Relaxed surfaces of LaCu4Al (Cmmm)

Miller indices refer to the conventional cell with roughly a = 5.1 Å, b = 9.3 Å, c = 4.1 Å. A slab's termination, or an adsorbate's site, needn't be the most stable one. Unless it was free, the lattice is the bulk crystal's, which may come from another functional.

A (110) slab with CuLa beyond the crystal's formula (Al3Cu13La4), relaxed in r2SCAN:
20
Lattice="4.1613 0 0 0 5.1552 0 0 0 29.2391" pbc="T T F"
La 0 2.812 7.807
Cu 2.081 0.204 8.026
Cu 0 0.248 9.396
Cu 2.081 1.535 10.098
Al 2.081 4.032 10.1
Cu 0 2.801 10.817
La 0 0.262 12.341
Cu 2.081 2.845 12.37
Cu 0 2.865 13.881
Al 2.081 1.595 14.62
Cu 2.081 4.173 14.62
Cu 0 0.325 15.358
Cu 2.081 0.345 16.869
La 0 2.928 16.899
Cu 0 0.389 18.422
Cu 2.081 1.654 19.141
Al 2.081 4.313 19.139
Cu 0 2.941 19.843
Cu 2.081 2.986 21.213
La 0 0.378 21.432

A (110) slab with La2 beyond the crystal's formula (Al6Cu24La8), relaxed in r2SCAN:
38
Lattice="5.1552 0 0 0 8.3227 0 0 0 29.2391" pbc="T T F"
La 2.753 4.315 7.896
La 2.753 8.169 7.896
Cu 0.175 6.242 8.048
Cu 0.219 0.001 9.439
Cu 0.219 4.161 9.439
Al 4.069 2.081 9.947
Cu 1.527 2.081 9.959
Cu 1.526 6.242 10.149
Al 4.039 6.242 10.15
Cu 2.797 0.033 10.826
Cu 2.797 4.128 10.826
Cu 2.842 2.081 12.337
La 0.249 0.01 12.351
La 0.249 4.152 12.351
Cu 2.829 6.242 12.38
Cu 2.854 0.003 13.867
Cu 2.854 4.158 13.867
Al 1.608 2.081 14.62
Cu 4.176 2.081 14.623
Al 1.582 6.242 14.619
Cu 4.169 6.242 14.617
Cu 0.335 4.165 15.373
Cu 0.335 8.319 15.373
Cu 0.36 2.081 16.859
La 2.94 4.171 16.888
Cu 0.348 6.242 16.902
La 2.94 8.313 16.888
Cu 0.393 4.195 18.413
Cu 0.393 8.289 18.413
Cu 1.664 2.081 19.09
Al 4.306 2.081 19.089
Cu 1.663 6.242 19.28
Al 4.276 6.242 19.292
Cu 2.971 -0.001 19.8
Cu 2.971 4.162 19.8
Cu 3.015 2.081 21.191
La 0.436 0.154 21.343
La 0.436 4.008 21.343

A (110) slab with Al2La2 beyond the crystal's formula (Al6Cu16La6), relaxed in r2SCAN:
28
Lattice="4.1613 0 0 0 10.3104 0 0 0 24.7061" pbc="T T F"
Al 2.081 0.282 7.842
La 0 2.871 7.754
La 0 7.939 7.798
Cu 2.081 5.381 8.059
Cu 0 0.252 9.341
Cu 0 5.399 9.434
Cu 2.081 1.526 10.046
Al 2.081 4.022 10.109
Cu 2.081 6.677 10.147
Al 2.081 9.194 10.083
Cu 0 2.777 10.792
Cu 0 7.954 10.806
Cu 2.081 2.785 12.342
La 0 0.245 12.353
La 0 5.4 12.353
Cu 2.081 8.015 12.364
Cu 0 2.846 13.9
Cu 0 8.024 13.914
Al 2.081 1.606 14.623
Cu 2.081 4.123 14.559
Al 2.081 6.778 14.597
Cu 2.081 9.274 14.66
Cu 0 5.402 15.272
Cu 0 0.238 15.365
Cu 2.081 5.42 16.647
Al 2.081 0.208 16.864
La 0 2.862 16.908
La 0 7.93 16.952

A (110) slab with Al3Cu3La2 beyond the crystal's formula (Al5Cu11La4), relaxed in r2SCAN:
20
Lattice="4.1613 0 0 0 5.1552 0 0 0 29.2391" pbc="T T F"
La 0 2.874 7.772
Al 2.081 0.344 7.915
Cu 0 0.277 9.378
Cu 2.081 1.538 10.127
Al 2.081 4.039 10.102
Cu 0 2.804 10.825
La 0 0.251 12.331
Cu 2.081 2.824 12.373
Cu 0 2.862 13.877
Al 2.081 1.595 14.62
Cu 2.081 4.173 14.62
Cu 0 0.328 15.362
Cu 2.081 0.366 16.866
La 0 2.939 16.909
Cu 0 0.386 18.414
Cu 2.081 1.652 19.112
Al 2.081 4.307 19.137
Cu 0 2.913 19.861
Al 2.081 2.846 21.324
La 0 0.316 21.468

A (110) slab with Cu10La4 beyond the crystal's formula (Al4Cu26La8), relaxed in r2SCAN:
38
Lattice="5.1552 0 0 0 8.3227 0 0 0 29.2391" pbc="T T F"
La 2.791 4.29 7.95
La 2.791 8.194 7.95
Cu 0.216 6.242 8.078
Cu 0.231 0.036 9.454
Cu 0.231 4.125 9.454
Cu 1.549 2.081 9.999
Cu 4.079 2.081 9.982
Cu 1.548 6.242 10.166
Al 4.07 6.242 10.165
Cu 2.819 0.053 10.843
Cu 2.819 4.108 10.843
Cu 2.801 2.081 12.337
La 0.251 0.017 12.356
La 0.251 4.144 12.356
Cu 2.842 6.242 12.381
Cu 2.857 0.003 13.867
Cu 2.857 4.158 13.867
Al 1.61 2.081 14.627
Cu 4.179 2.081 14.614
Al 1.58 6.242 14.612
Cu 4.166 6.242 14.625
Cu 0.333 4.165 15.372
Cu 0.333 8.319 15.372
Cu 0.347 2.081 16.858
La 2.938 4.179 16.883
Cu 0.389 6.242 16.902
La 2.938 8.305 16.883
Cu 0.371 4.214 18.397
Cu 0.371 8.27 18.397
Cu 1.642 2.081 19.073
Al 4.275 2.081 19.074
Cu 1.641 6.242 19.24
Cu 4.266 6.242 19.257
Cu 2.958 4.197 19.785
Cu 2.958 8.287 19.785
Cu 2.974 2.081 21.161
La 0.398 0.128 21.289
La 0.398 4.033 21.289

A (110) slab with La4 beyond the crystal's formula (Al4Cu16La8), relaxed in r2SCAN:
28
Lattice="4.1613 0 0 0 10.3104 0 0 0 24.7061" pbc="T T F"
La 2.081 0.328 7.223
La 0 3.227 7.675
La 0 7.691 7.767
Cu 2.081 5.417 8.087
Cu 0 0.269 9.317
Cu 0 5.399 9.512
Cu 2.081 1.521 10.022
Al 2.081 9.176 10.006
Al 2.081 4.011 10.125
Cu 2.081 6.669 10.193
Cu 0 2.759 10.763
Cu 0 7.955 10.828
La 0 0.245 12.353
Cu 2.081 2.783 12.356
La 0 5.4 12.353
Cu 2.081 8.017 12.35
Cu 0 2.845 13.878
Cu 0 8.042 13.943
Cu 2.081 4.131 14.513
Al 2.081 6.789 14.581
Al 2.081 1.625 14.7
Cu 2.081 9.279 14.684
Cu 0 5.401 15.194
Cu 0 0.221 15.389
Cu 2.081 5.383 16.619
La 0 3.109 16.939
La 0 7.573 17.031
La 2.081 0.162 17.483
